Relaxed structures: Pm-3m TaIr3(111) on R-3m Sb(0001)

4 cells of TaIr3(111) on 7 of Sb(0001), with [1-10] along [41-50]; the film is strained by +4.2% and +4.2% in the plane and −1.7% along its normal. The learned potential PET-MAD placed the film on the substrate, for up to three pairs of terminations. DFT then relaxed up to 6 Å on each side of the interface, with the rest of the substrate held and the rest of the film rigid, and the same atoms of each slab alone.

The interface (72 Ir, 56 Sb and 24 Ta atoms), relaxed in r2SCAN+rVV10:
152
Lattice="-2.1648 11.2488 0 -8.6593 -7.4992 0 0 0 40.32" pbc="T T F"
Sb -8.659 -7.494 7.13
Sb -6.494 -3.744 7.13
Sb -8.659 0.005 7.13
Sb -4.329 0.005 7.13
Sb -6.494 3.755 7.13
Sb -2.164 3.755 7.13
Sb -4.329 7.504 7.13
Sb -8.656 -2.495 8.632
Sb -4.327 -2.495 8.632
Sb -6.492 1.255 8.632
Sb -2.162 1.255 8.632
Sb -8.656 5.004 8.632
Sb -4.327 5.004 8.632
Sb -2.162 8.754 8.632
Sb -8.654 -4.996 10.951
Sb -6.49 -1.246 10.951
Sb -2.16 -1.246 10.951
Sb -8.654 2.503 10.951
Sb -4.325 2.503 10.951
Sb -6.49 6.253 10.951
Sb -2.16 6.253 10.951
Sb -6.495 -3.75 12.441
Sb -8.659 0 12.441
Sb -4.33 0 12.441
Sb 0 0 12.441
Sb -6.495 3.75 12.441
Sb -2.165 3.75 12.441
Sb -4.33 7.499 12.441
Sb -8.659 -2.5 14.703
Sb -4.33 -2.5 14.703
Sb -6.495 1.25 14.703
Sb -2.165 1.25 14.703
Sb -8.659 5 14.703
Sb -4.33 5 14.703
Sb -2.165 8.749 14.703
Sb -6.481 -1.299 16.249
Sb -2.204 -1.219 16.237
Sb -8.71 2.517 16.238
Sb -4.346 2.48 16.248
Sb -6.491 6.215 16.228
Sb -2.143 6.253 16.233
Sb -8.579 -5.072 16.372
Sb -8.642 -0.03 18.199
Sb -6.389 -3.696 18.346
Sb -4.471 0.016 18.364
Sb -0.191 -0.026 18.385
Sb -2.079 3.723 18.423
Sb -4.305 7.433 18.378
Sb -6.725 3.897 18.5
Sb -8.496 -2.447 19.84
Sb -4.355 4.912 19.756
Sb -2.381 1.283 20.045
Sb -6.765 1.379 20.013
Sb -9.128 5.149 20.072
Sb -2.007 8.153 20.076
Sb -3.944 -2.305 20.176
Ir -8.548 1.039 22.235
Ir -7.489 -4.621 22.254
Ir -5.347 -2.734 22.299
Ir -8 -1.81 22.288
Ir -3.154 -0.85 22.262
Ir -0.985 1.012 22.294
Ir -3.695 1.976 22.298
Ir -6.37 2.908 22.291
Ir -9.087 3.814 22.305
Ta -1.551 3.864 22.327
Ir -4.245 4.808 22.291
Ir -2.074 6.647 22.27
Ir -4.811 7.599 22.284
Ta -5.833 0.053 22.366
Ta -6.918 5.692 22.358
Ta -2.603 9.574 22.373
Ta -9.119 -0.529 24.349
Ta -8.015 -6.151 24.37
Ir -5.854 -4.324 24.434
Ir -8.603 -3.374 24.426
Ta -3.693 -2.414 24.362
Ir -6.419 -1.469 24.45
Ir -6.939 1.306 24.418
Ir -9.64 2.245 24.442
Ir -2.06 2.301 24.437
Ta -4.777 3.21 24.383
Ir -7.475 4.165 24.441
Ir -2.598 5.075 24.432
Ir -5.34 6.022 24.443
Ir -3.147 7.922 24.424
Ir -1.556 -0.545 24.478
Ir -4.242 0.392 24.452
Ir -9.114 -4.919 26.644
Ir -9.648 -2.1 26.64
Ir -4.783 -1.171 26.645
Ir -7.491 -0.226 26.641
Ir -10.197 0.701 26.642
Ir -5.334 1.643 26.643
Ir -10.73 3.518 26.642
Ir -3.16 3.52 26.643
Ir -5.856 4.457 26.643
Ir -8.575 5.393 26.645
Ir -6.411 7.273 26.646
Ir -4.24 9.137 26.645
Ta -6.944 -3.039 26.687
Ta -2.618 0.719 26.69
Ta -8.026 2.587 26.694
Ta -3.696 6.347 26.686
Ir -7.488 -4.605 28.834
Ir -5.324 -2.731 28.834
Ir -8.029 -1.791 28.833
Ir -3.159 -0.855 28.834
Ta -5.865 0.082 28.834
Ir -8.571 1.02 28.834
Ir -0.994 1.019 28.834
Ir -3.7 1.959 28.833
Ir -6.406 2.894 28.834
Ir -9.112 3.834 28.833
Ta -1.535 3.832 28.834
Ir -4.241 4.769 28.834
Ta -6.947 5.707 28.834
Ir -2.076 6.643 28.834
Ir -4.782 7.583 28.833
Ta -2.617 9.456 28.834
Ta -8.035 -6.164 31.11
Ir -5.868 -4.289 31.058
Ir -8.566 -3.354 31.056
Ta -3.705 -2.414 31.11
Ir -6.407 -1.484 31.057
Ta -9.117 -0.539 31.11
Ir -1.538 -0.539 31.058
Ir -4.236 0.396 31.056
Ir -6.951 1.336 31.058
Ir -9.648 2.271 31.056
Ir -2.078 2.266 31.057
Ta -4.788 3.21 31.11
Ir -7.49 4.14 31.057
Ir -2.621 5.085 31.058
Ir -5.319 6.02 31.056
Ir -3.16 7.89 31.057
Ta -6.948 -3.043 33.136
Ta -2.618 0.707 33.136
Ta -8.03 2.581 33.136
Ta -3.701 6.331 33.136
Ir -9.084 -4.952 33.204
Ir -9.637 -2.063 33.203
Ir -4.754 -1.203 33.204
Ir -7.535 -0.242 33.203
Ir -10.166 0.672 33.204
Ir -5.307 1.686 33.203
Ir -3.205 3.508 33.203
Ir -10.719 3.561 33.203
Ir -5.837 4.422 33.204
Ir -8.617 5.382 33.203
Ir -6.389 7.311 33.203
Ir -4.288 9.132 33.203

The strained slab of Pm-3m TaIr3(111) alone (72 Ir and 24 Ta atoms), relaxed in r2SCAN+rVV10:
96
Lattice="-2.1648 11.2488 0 -8.6593 -7.4992 0 0 0 24" pbc="T T F"
Ir -7.547 -4.664 6.575
Ir -5.305 -2.713 6.579
Ir -8.101 -1.744 6.579
Ir -3.217 -0.914 6.575
Ta -5.9 0.091 6.603
Ir -8.629 0.961 6.575
Ir -0.976 1.036 6.579
Ir -3.772 2.005 6.579
Ir -6.388 2.911 6.579
Ta -1.57 3.841 6.603
Ir -9.184 3.88 6.579
Ir -4.3 4.71 6.575
Ta -6.982 5.716 6.603
Ir -2.058 6.661 6.579
Ir -4.854 7.63 6.579
Ta -2.653 9.465 6.603
Ta -8.069 -6.17 8.646
Ta -3.74 -2.42 8.646
Ta -9.152 -0.545 8.646
Ta -4.822 3.204 8.646
Ir -5.893 -4.311 8.693
Ir -8.629 -3.364 8.693
Ir -6.438 -1.462 8.692
Ir -1.564 -0.562 8.693
Ir -4.299 0.385 8.693
Ir -6.976 1.313 8.693
Ir -9.711 2.26 8.693
Ir -2.108 2.287 8.692
Ir -7.52 4.162 8.692
Ir -2.646 5.062 8.693
Ir -5.381 6.01 8.693
Ir -3.19 7.912 8.692
Ta -6.986 -3.04 10.928
Ir -9.694 -2.114 10.905
Ir -4.828 -1.165 10.907
Ir -7.519 -0.233 10.907
Ta -2.656 0.71 10.928
Ir -5.365 1.636 10.905
Ta -8.068 2.584 10.928
Ir -0.499 2.584 10.907
Ir -10.777 3.51 10.905
Ir -3.189 3.517 10.907
Ir -5.911 4.459 10.907
Ir -8.601 5.391 10.907
Ta -3.739 6.334 10.928
Ir -6.447 7.26 10.905
Ir -1.581 8.209 10.907
Ir -4.271 9.141 10.907
Ir -7.528 -4.609 13.094
Ir -5.363 -2.735 13.095
Ir -8.069 -1.795 13.094
Ir -3.198 -0.86 13.094
Ta -5.904 0.078 13.094
Ir -8.61 1.015 13.094
Ir -1.034 1.014 13.095
Ir -3.739 1.954 13.094
Ir -6.446 2.889 13.095
Ir -9.151 3.829 13.094
Ta -1.575 3.827 13.094
Ir -4.281 4.765 13.094
Ta -6.987 5.702 13.094
Ir -2.116 6.639 13.095
Ir -4.822 7.579 13.094
Ta -2.657 9.452 13.094
Ir -5.908 -4.293 15.318
Ir -8.606 -3.358 15.316
Ir -6.447 -1.489 15.318
Ir -1.578 -0.544 15.318
Ir -4.276 0.391 15.316
Ir -6.99 1.331 15.318
Ir -9.688 2.266 15.316
Ir -2.117 2.261 15.318
Ir -7.529 4.136 15.318
Ir -2.66 5.081 15.318
Ir -5.358 6.016 15.316
Ir -3.2 7.885 15.318
Ta -8.075 -6.168 15.371
Ta -3.745 -2.419 15.371
Ta -9.157 -0.544 15.371
Ta -4.827 3.206 15.371
Ta -6.988 -3.048 17.396
Ta -2.658 0.702 17.396
Ta -8.07 2.577 17.396
Ta -3.741 6.326 17.396
Ir -9.124 -4.957 17.465
Ir -9.676 -2.068 17.463
Ir -4.794 -1.207 17.465
Ir -7.574 -0.247 17.463
Ir -10.206 0.667 17.465
Ir -5.346 1.682 17.463
Ir -3.245 3.503 17.463
Ir -10.759 3.557 17.463
Ir -5.876 4.417 17.465
Ir -8.657 5.378 17.463
Ir -6.429 7.306 17.463
Ir -4.327 9.127 17.463
